Relaxed surfaces of Cu2CdGeTe2S2 (C2)

Miller indices refer to the conventional cell with roughly a = 12.5 Å, b = 5.8 Å, c = 5.8 Å, beta = 115.7°. A slab's termination, or an adsorbate's site, needn't be the most stable one. Unless it was free, the lattice is the bulk crystal's, which may come from another functional.

A (001) slab (6 Cd, 12 Cu, 6 Ge, 12 S and 12 Te atoms), relaxed in r2SCAN:
48
Lattice="5.8323 0 0 0 12.504 0 0 0 30.1123" pbc="T T F"
Te 2.035 8.892 7.689
Te 4.439 1.657 7.85
Cd 3.477 11.451 8.199
S 4.271 5.642 8.966
Cu 3.218 3.667 9.114
Cu 0.237 9.889 9.223
S 1.271 11.863 9.518
Ge 3.15 7.506 9.654
Ge 0.129 1.291 9.907
S 1.305 3.212 10.262
S 4.343 9.344 10.49
Cu 5.633 4.943 10.611
Cu 2.921 11.118 10.988
Te 1.557 6.67 11.576
Te 4.434 0.508 11.878
Cd 2.678 2.646 12.375
Cd 5.724 8.695 12.591
Te 4.478 4.731 12.99
Te 1.564 10.868 13.207
Cu 2.795 6.49 13.91
Cu 5.784 0.206 14.068
S 1.357 1.985 14.475
S 4.221 8.169 14.604
Ge 0.151 3.881 14.951
Ge 3.067 10.077 15.162
S 1.305 5.789 15.508
S 4.273 11.973 15.637
Cu 2.868 1.248 16.044
Cu 5.711 7.468 16.202
Te 4.48 3.09 16.905
Te 1.562 9.227 17.122
Cd 2.808 5.263 17.521
Cd 5.594 11.312 17.737
Te 1.518 0.945 18.234
Te 4.473 7.287 18.536
Cu 0.005 2.839 19.124
Cu 2.717 9.014 19.501
S 1.427 4.614 19.622
S 4.221 10.746 19.85
Ge 3.046 0.163 20.205
Ge 0.234 6.452 20.458
S 4.187 2.095 20.594
Cu 3.153 4.069 20.889
Cu 0.302 10.29 20.998
S 1.354 8.315 21.146
Cd 0.561 2.507 21.913
Te 1.523 12.301 22.263
Te 4.951 5.066 22.423
